Relaxed surfaces of CoAsO4 (P3121)

Miller indices refer to the conventional cell with roughly a = 5.0 Å, c = 11.3 Å. A slab's termination, or an adsorbate's site, needn't be the most stable one. Unless it was free, the lattice is the bulk crystal's, which may come from another functional.

A (01-12) slab with H added as an adsorbate (As18Co18HO72, net moment 1 μB), relaxed in r2SCAN+U with the first 32 atoms held:
109
Lattice="10.2646 0 0 0 14.4126 0 0 0 25.1833" pbc="T T F"
O 1.255 0.97 6.49
O 6.378 0.974 6.489
O 0.483 7.33 6.67
O 5.616 7.328 6.671
O 3.078 2.998 7.226
O 8.21 2.995 7.226
O 0.703 10.233 7.359
O 5.833 10.233 7.36
As 7.289 1.622 7.65
As 2.16 1.623 7.651
O 2.821 5.875 7.708
O 7.954 5.873 7.708
O 0.37 4.754 7.84
O 5.502 4.753 7.841
As 1.179 6.227 7.805
As 6.313 6.225 7.806
O 2.972 11.759 7.858
O 8.102 11.757 7.855
Co 5.114 8.62 7.985
Co 10.246 8.622 7.985
Co 3.944 13.299 7.961
Co 9.076 13.296 7.959
O 0.574 12.918 8.053
O 5.705 12.918 8.053
O 3.438 0.515 8.196
O 8.565 0.51 8.191
Co 3.743 4.309 8.297
Co 8.876 4.306 8.296
As 1.367 11.442 8.301
As 6.498 11.442 8.301
O 0.915 7.348 9.069
O 6.048 7.347 9.069
O 1.336 2 9.101
O 6.539 2.05 9.118
O 9.086 9.164 9.344
O 3.938 9.114 9.377
O 6.408 10.934 9.915
O 1.291 10.963 9.923
O 3.667 3.853 10.056
O 8.874 3.933 10.09
O 8.562 12.892 10.715
Co 1.462 1.518 10.862
Co 6.601 1.638 10.895
As 9.178 8.574 10.934
O 3.556 12.86 10.9
O 0.5 14.321 10.921
O 5.683 5.424 11.011
O 0.644 5.493 10.965
As 4 8.591 10.99
O 8.306 7.188 11.133
O 5.694 14.398 11.09
O 3.113 7.195 11.234
Co 7.577 11.443 11.242
O 3.25 1.183 11.263
O 8.397 1.234 11.256
Co 2.445 11.477 11.254
As 4.659 4.183 11.381
As 9.903 4.202 11.395
O 0.44 8.471 11.629
As 9.217 14.222 11.571
As 4.15 14.254 11.707
O 5.59 2.838 11.82
O 0.612 2.89 11.774
O 5.471 8.509 11.785
Co 1.399 6.831 11.945
Co 6.557 6.877 11.908
O 8.546 9.917 11.901
O 3.325 9.906 11.951
O 6.561 12.087 12.634
O 3.572 4.465 12.656
O 8.911 4.501 12.721
O 1.406 12.034 12.676
O 9.178 13.847 13.23
O 1.308 0.95 13.399
O 4.124 13.998 13.387
O 6.562 1.219 13.59
O 1.454 6.566 13.718
O 6.6 6.218 13.849
Co 4.142 9.594 13.808
Co 9.17 9.602 13.805
H 6.272 5.313 14.106
O 8.402 8.031 14.061
As 1.557 11.372 14.243
As 6.738 11.541 14.242
O 3.678 7.957 14.271
O 0.614 9.968 14.282
O 5.78 10.165 14.377
Co 0.28 14.108 14.446
Co 3.71 4.167 14.466
O 0.666 3.608 14.593
O 5.62 3.846 14.578
Co 9.184 4.19 14.556
O 8.303 11.082 14.614
Co 5.503 14.365 14.57
As 1.41 2.086 14.696
O 3.117 10.957 14.655
As 6.487 2.402 14.847
O 3.033 2.464 14.942
As 7.623 6.93 15.142
As 2.437 7.025 15.066
O 0.975 12.604 15.24
O 6.271 12.83 15.225
O 8.051 2.871 15.252
O 3.28 5.577 15.488
O 8.76 5.71 15.474
O 0.563 1.07 15.767
O 5.654 1.348 15.893
O 1.666 7.749 16.273
O 6.817 7.578 16.364

A (01-12) slab with H added as an adsorbate (As18Co18HO72, net moment 1 μB), relaxed in r2SCAN+U with the first 32 atoms held:
109
Lattice="10.2646 0 0 0 14.4126 0 0 0 25.1833" pbc="T T F"
O 1.255 0.97 6.49
O 6.378 0.974 6.489
O 0.483 7.33 6.67
O 5.616 7.328 6.671
O 3.078 2.998 7.226
O 8.21 2.995 7.226
O 0.703 10.233 7.359
O 5.833 10.233 7.36
As 7.289 1.622 7.65
As 2.16 1.623 7.651
O 2.821 5.875 7.708
O 7.954 5.873 7.708
O 0.37 4.754 7.84
O 5.502 4.753 7.841
As 1.179 6.227 7.805
As 6.313 6.225 7.806
O 2.972 11.759 7.858
O 8.102 11.757 7.855
Co 5.114 8.62 7.985
Co 10.246 8.622 7.985
Co 3.944 13.299 7.961
Co 9.076 13.296 7.959
O 0.574 12.918 8.053
O 5.705 12.918 8.053
O 3.438 0.515 8.196
O 8.565 0.51 8.191
Co 3.743 4.309 8.297
Co 8.876 4.306 8.296
As 1.367 11.442 8.301
As 6.498 11.442 8.301
O 0.915 7.348 9.069
O 6.048 7.347 9.069
O 1.398 2.052 9.114
O 6.538 2.055 9.116
O 3.867 9.077 9.313
O 9.025 9.077 9.348
O 1.255 10.942 9.912
O 6.406 10.937 9.913
O 3.679 3.975 10.09
O 8.821 3.951 10.084
O 8.525 12.919 10.778
O 3.347 12.955 10.788
Co 1.409 1.592 10.887
Co 6.563 1.561 10.894
As 3.938 8.607 10.938
O 0.552 5.517 11.022
O 5.72 5.499 11.003
As 9.107 8.562 10.958
O 0.455 14.39 11.015
O 5.55 14.402 10.972
O 3.082 7.206 11.247
O 8.191 7.192 11.245
O 3.186 1.285 11.329
O 8.353 1.258 11.266
Co 7.541 11.447 11.276
Co 2.354 11.492 11.287
As 4.696 4.22 11.409
As 9.802 4.222 11.421
O 5.469 8.503 11.637
As 9.172 14.248 11.634
As 4.021 14.271 11.644
O 0.356 8.419 11.662
O 0.537 2.926 11.809
O 5.656 2.896 11.785
Co 6.462 6.893 11.934
O 3.303 9.936 11.871
O 8.496 9.895 11.92
Co 1.382 6.819 11.987
O 3.684 4.546 12.715
O 8.764 4.517 12.704
O 6.51 12.037 12.663
O 1.308 12.086 12.667
O 4.019 13.923 13.302
O 9.096 13.917 13.295
O 1.216 1.058 13.527
O 6.45 1.052 13.47
O 6.346 6.691 13.736
O 1.538 6.611 13.751
Co 9.239 9.597 13.838
Co 4.1 9.747 13.787
O 8.653 7.986 14.24
O 3.886 7.828 14.299
O 0.68 10.032 14.302
As 6.75 11.426 14.261
As 1.54 11.491 14.265
H 4.737 7.337 14.362
O 5.884 10.017 14.402
Co 3.83 4.052 14.524
Co 8.95 4.168 14.547
Co 0.165 14.212 14.543
Co 5.426 14.175 14.486
O 5.631 3.664 14.591
O 8.368 11.109 14.569
O 3.131 11.186 14.61
O 0.469 3.692 14.655
As 1.251 2.198 14.82
As 6.454 2.191 14.768
O 2.855 2.597 15.149
O 8.032 2.634 15.143
As 2.533 6.943 15.118
As 7.443 7.041 15.06
O 6.239 12.723 15.226
O 0.9 12.695 15.259
O 8.294 5.608 15.416
O 3.344 5.51 15.529
O 5.608 1.145 15.811
O 0.42 1.163 15.883
O 6.647 7.707 16.284
O 1.837 7.821 16.26

A (01-12) slab with H added as an adsorbate (As18Co18HO72, net moment 1 μB), relaxed in r2SCAN+U with the first 32 atoms held:
109
Lattice="10.2646 0 0 0 14.4126 0 0 0 25.1833" pbc="T T F"
O 1.255 0.97 6.49
O 6.378 0.974 6.489
O 0.483 7.33 6.67
O 5.616 7.328 6.671
O 3.078 2.998 7.226
O 8.21 2.995 7.226
O 0.703 10.233 7.359
O 5.833 10.233 7.36
As 7.289 1.622 7.65
As 2.16 1.623 7.651
O 2.821 5.875 7.708
O 7.954 5.873 7.708
O 0.37 4.754 7.84
O 5.502 4.753 7.841
As 1.179 6.227 7.805
As 6.313 6.225 7.806
O 2.972 11.759 7.858
O 8.102 11.757 7.855
Co 5.114 8.62 7.985
Co 10.246 8.622 7.985
Co 3.944 13.299 7.961
Co 9.076 13.296 7.959
O 0.574 12.918 8.053
O 5.705 12.918 8.053
O 3.438 0.515 8.196
O 8.565 0.51 8.191
Co 3.743 4.309 8.297
Co 8.876 4.306 8.296
As 1.367 11.442 8.301
As 6.498 11.442 8.301
O 0.915 7.348 9.069
O 6.048 7.347 9.069
O 1.409 2.047 9.119
O 6.474 2.02 9.099
O 3.871 9.092 9.321
O 9.035 9.115 9.317
O 6.403 10.949 9.915
O 1.275 10.955 9.92
O 3.704 3.915 10.081
O 8.82 3.961 10.089
O 3.444 12.91 10.772
Co 1.471 1.548 10.9
Co 6.574 1.585 10.864
O 5.72 5.48 10.908
As 3.931 8.589 10.941
As 9.139 8.605 10.931
O 8.506 12.94 10.889
O 0.585 5.501 11.012
O 0.445 14.402 11.019
O 5.66 14.356 10.986
O 8.263 7.184 11.124
O 3.269 1.241 11.232
O 3.051 7.202 11.218
O 8.356 1.28 11.317
Co 2.412 11.481 11.274
Co 7.518 11.457 11.296
As 4.717 4.212 11.394
As 9.841 4.204 11.409
O 5.474 8.448 11.585
O 0.405 8.48 11.598
As 4.106 14.245 11.61
Co 6.529 6.894 11.733
As 9.182 14.282 11.699
O 0.569 2.9 11.771
O 5.693 2.907 11.802
O 3.347 9.916 11.921
O 8.472 9.903 11.87
Co 1.347 6.841 11.991
O 1.359 12.109 12.64
O 3.713 4.537 12.698
O 8.845 4.505 12.727
O 6.418 11.903 12.705
O 4.042 13.943 13.274
O 9.186 13.979 13.368
O 6.456 1.033 13.501
O 1.374 1.107 13.501
O 6.641 6.499 13.526
O 1.535 6.571 13.74
Co 9.327 9.684 13.798
Co 4.047 9.683 13.895
O 8.99 7.812 13.999
O 3.767 7.963 14.152
As 1.627 11.516 14.233
As 6.71 11.401 14.319
O 0.85 10.065 14.403
O 3.291 11.274 14.436
Co 9.022 4.056 14.548
Co 3.937 4.2 14.529
Co 5.404 14.18 14.506
Co 0.334 14.262 14.53
O 0.564 3.72 14.614
O 5.707 3.671 14.617
O 5.789 9.986 14.554
As 7.782 6.92 14.709
O 8.299 11.087 14.657
As 6.471 2.175 14.794
As 1.405 2.255 14.793
As 2.556 7.048 15.048
O 2.984 2.693 15.148
O 8.072 2.576 15.153
O 1.135 12.781 15.241
O 6.128 12.682 15.259
O 8.396 5.54 15.455
O 3.424 5.642 15.489
H 6.513 8.538 15.583
O 5.627 1.137 15.845
O 0.568 1.218 15.855
O 6.965 7.757 15.966
O 1.877 7.844 16.266

A (01-12) slab with H added as an adsorbate (As18Co18HO72, net moment 1 μB), relaxed in r2SCAN+U with the first 32 atoms held:
109
Lattice="10.2646 0 0 0 14.4126 0 0 0 25.1833" pbc="T T F"
O 1.255 0.97 6.49
O 6.378 0.974 6.489
O 0.483 7.33 6.67
O 5.616 7.328 6.671
O 3.078 2.998 7.226
O 8.21 2.995 7.226
O 0.703 10.233 7.359
O 5.833 10.233 7.36
As 7.289 1.622 7.65
As 2.16 1.623 7.651
O 2.821 5.875 7.708
O 7.954 5.873 7.708
O 0.37 4.754 7.84
O 5.502 4.753 7.841
As 1.179 6.227 7.805
As 6.313 6.225 7.806
O 2.972 11.759 7.858
O 8.102 11.757 7.855
Co 5.114 8.62 7.985
Co 10.246 8.622 7.985
Co 3.944 13.299 7.961
Co 9.076 13.296 7.959
O 0.574 12.918 8.053
O 5.705 12.918 8.053
O 3.438 0.515 8.196
O 8.565 0.51 8.191
Co 3.743 4.309 8.297
Co 8.876 4.306 8.296
As 1.367 11.442 8.301
As 6.498 11.442 8.301
O 0.915 7.348 9.069
O 6.048 7.347 9.069
O 1.412 2.046 9.121
O 6.483 2.024 9.103
O 3.888 9.1 9.333
O 9.045 9.134 9.329
O 1.265 10.945 9.904
O 6.415 10.938 9.916
O 3.702 3.915 10.082
O 8.837 3.955 10.091
O 3.417 12.926 10.734
Co 1.489 1.542 10.899
Co 6.577 1.574 10.87
O 5.725 5.475 10.89
As 9.175 8.612 10.932
O 8.541 12.923 10.917
O 0.617 5.486 10.995
As 3.942 8.598 10.953
O 0.465 14.396 11.049
O 5.662 14.351 10.967
O 8.302 7.185 11.114
O 3.074 7.196 11.211
O 3.282 1.253 11.253
O 8.367 1.267 11.308
Co 2.383 11.475 11.306
Co 7.538 11.455 11.278
As 4.723 4.212 11.389
As 9.866 4.195 11.403
O 5.49 8.441 11.588
O 0.431 8.478 11.617
As 4.099 14.227 11.577
Co 6.558 6.9 11.663
As 9.199 14.284 11.719
O 0.584 2.888 11.782
O 5.709 2.916 11.798
O 8.497 9.893 11.894
Co 1.374 6.824 11.977
O 3.363 9.901 11.954
O 3.726 4.545 12.698
O 8.883 4.522 12.726
O 6.424 11.889 12.687
O 1.285 12.077 12.692
O 4.063 13.913 13.249
O 9.179 14.001 13.391
O 6.46 1.041 13.468
O 1.385 1.09 13.533
O 6.659 6.477 13.475
O 1.544 6.566 13.731
Co 9.312 9.655 13.805
Co 4.019 9.679 13.905
O 8.988 7.817 13.986
O 3.784 7.945 14.155
As 6.695 11.387 14.299
As 1.562 11.503 14.268
Co 9.041 4.04 14.539
Co 3.942 4.195 14.525
O 0.765 10.056 14.484
O 3.222 11.235 14.477
Co 5.416 14.174 14.469
O 0.58 3.714 14.629
O 5.715 3.672 14.618
O 5.767 9.99 14.562
O 8.29 11.046 14.621
Co 0.329 14.258 14.56
As 7.768 6.897 14.674
As 1.419 2.246 14.815
As 6.474 2.172 14.77
As 2.565 7.038 15.042
O 8.078 2.57 15.127
O 2.999 2.688 15.158
O 6.157 12.683 15.239
O 1.087 12.761 15.294
O 8.411 5.543 15.433
O 3.419 5.629 15.497
H 6.507 8.531 15.545
O 5.64 1.123 15.817
O 0.575 1.22 15.882
O 6.962 7.75 15.924
O 1.872 7.842 16.25

A (01-12) slab with H added as an adsorbate (As18Co18HO72, net moment 1 μB), relaxed in r2SCAN+U with the first 32 atoms held:
109
Lattice="10.2646 0 0 0 14.4126 0 0 0 25.1833" pbc="T T F"
O 1.255 0.97 6.49
O 6.378 0.974 6.489
O 0.483 7.33 6.67
O 5.616 7.328 6.671
O 3.078 2.998 7.226
O 8.21 2.995 7.226
O 0.703 10.233 7.359
O 5.833 10.233 7.36
As 7.289 1.622 7.65
As 2.16 1.623 7.651
O 2.821 5.875 7.708
O 7.954 5.873 7.708
O 0.37 4.754 7.84
O 5.502 4.753 7.841
As 1.179 6.227 7.805
As 6.313 6.225 7.806
O 2.972 11.759 7.858
O 8.102 11.757 7.855
Co 5.114 8.62 7.985
Co 10.246 8.622 7.985
Co 3.944 13.299 7.961
Co 9.076 13.296 7.959
O 0.574 12.918 8.053
O 5.705 12.918 8.053
O 3.438 0.515 8.196
O 8.565 0.51 8.191
Co 3.743 4.309 8.297
Co 8.876 4.306 8.296
As 1.367 11.442 8.301
As 6.498 11.442 8.301
O 0.915 7.348 9.069
O 6.048 7.347 9.069
O 1.357 2.033 9.103
O 6.494 2.032 9.107
O 3.858 9.088 9.309
O 9.112 9.194 9.368
O 1.304 10.94 9.921
O 6.373 10.926 9.874
O 3.718 3.847 10.069
O 8.846 3.953 10.09
O 8.538 12.981 10.681
O 5.727 5.413 10.843
O 3.499 12.907 10.822
Co 1.498 1.541 10.868
Co 6.647 1.55 10.864
O 0.648 5.473 10.925
As 3.943 8.591 10.926
As 9.236 8.641 10.956
O 0.532 14.377 10.96
O 5.688 14.358 11.033
O 8.336 7.212 11.075
O 3.1 7.176 11.187
Co 2.463 11.487 11.23
O 3.292 1.231 11.281
O 8.435 1.302 11.292
Co 7.516 11.467 11.324
As 4.744 4.15 11.376
As 9.902 4.192 11.382
Co 6.577 6.911 11.44
As 9.219 14.238 11.549
O 0.485 8.433 11.634
O 5.477 8.432 11.591
As 4.142 14.254 11.672
O 0.61 2.894 11.783
O 5.728 2.862 11.814
Co 1.414 6.772 11.939
O 3.345 9.894 11.931
O 8.576 9.862 11.988
O 1.379 12.076 12.611
O 3.737 4.503 12.676
O 8.941 4.573 12.708
O 6.329 11.839 12.798
O 9.211 13.893 13.229
O 6.6 6.451 13.307
O 4.079 13.922 13.335
O 6.5 0.986 13.524
O 1.355 1.073 13.482
O 1.468 6.498 13.702
Co 9.253 9.581 13.83
Co 4.014 9.615 13.883
O 3.707 7.893 14.103
O 8.813 7.876 14.123
As 1.552 11.5 14.199
O 0.67 10.063 14.312
As 6.63 11.325 14.357
Co 9.019 4.022 14.5
Co 3.902 4.136 14.501
O 3.152 11.13 14.541
Co 5.48 14.107 14.534
Co 0.258 14.236 14.46
O 5.679 3.624 14.63
O 0.551 3.677 14.647
As 7.562 6.822 14.615
O 5.681 9.932 14.658
O 8.205 10.864 14.722
As 6.466 2.139 14.801
As 1.379 2.199 14.788
As 2.5 6.98 15.003
O 2.961 2.632 15.142
O 8.066 2.576 15.143
O 0.993 12.712 15.215
O 8.291 5.511 15.358
O 6.183 12.622 15.357
O 3.363 5.579 15.461
H 6.264 8.405 15.53
O 0.528 1.15 15.827
O 5.653 1.09 15.864
O 6.672 7.577 15.865
O 1.808 7.811 16.191
